Relaxed structures: In2HfSe3

In In2HfSe3, every Hf atom was replaced by Ti or Sn. Each began in the structure of In2HfSe3, and the atoms and the lattice relaxed within its symmetry.

In2HfSe3 (P21/m), relaxed in rev-vdW-DF2 (VASP):
{"group": "P2_1/m", "cell": {"a": 8.146, "b": 3.838, "c": 10.57, "beta": 97.97}, "sites": [["Hf", "2e", 0.4134, 0.75, 0.838], ["In", "2e", 0.0586, 0.75, 0.1657], ["In", "2e", 0.2537, 0.25, 0.5043], ["Se", "2e", 0.1303, 0.75, 0.6869], ["Se", "2e", 0.3019, 0.25, 0.9873], ["Se", "2e", 0.452, 0.75, 0.29]]}

In2SnSe3 (P21/m), relaxed in rev-vdW-DF2 (VASP):
{"group": "P2_1/m", "cell": {"a": 7.243, "b": 4.195, "c": 10.524, "beta": 90.09}, "sites": [["In", "2e", 0.0832, 0.75, 0.1715], ["In", "2e", 0.2505, 0.25, 0.5008], ["Se", "2e", 0.0875, 0.75, 0.645], ["Se", "2e", 0.2589, 0.25, 0.9951], ["Se", "2e", 0.4203, 0.75, 0.3528], ["Sn", "2e", 0.4173, 0.75, 0.8386]]}

In2SnSe3 (P21/m), relaxed in SCAN+rVV10 (VASP):
{"group": "P2_1/m", "cell": {"a": 7.143, "b": 4.124, "c": 10.779, "beta": 90.15}, "sites": [["In", "2e", 0.0816, 0.75, 0.1822], ["In", "2e", 0.2512, 0.25, 0.4981], ["Se", "2e", 0.0865, 0.75, 0.6399], ["Se", "2e", 0.2581, 0.25, 0.9948], ["Se", "2e", 0.4192, 0.75, 0.3588], ["Sn", "2e", 0.4186, 0.75, 0.8478]]}

In2TiSe3 (P21/m), held on the lattice of In2HfSe3, relaxed in rev-vdW-DF2 (VASP):
{"group": "P2_1/m", "cell": {"a": 8.147, "b": 3.838, "c": 10.569, "beta": 97.97}, "sites": [["In", "2e", 0.0529, 0.75, 0.1564], ["In", "2e", 0.2655, 0.25, 0.5148], ["Se", "2e", 0.1386, 0.75, 0.6957], ["Se", "2e", 0.3148, 0.25, 0.9835], ["Se", "2e", 0.4528, 0.75, 0.2796], ["Ti", "2e", 0.4105, 0.75, 0.8389]]}
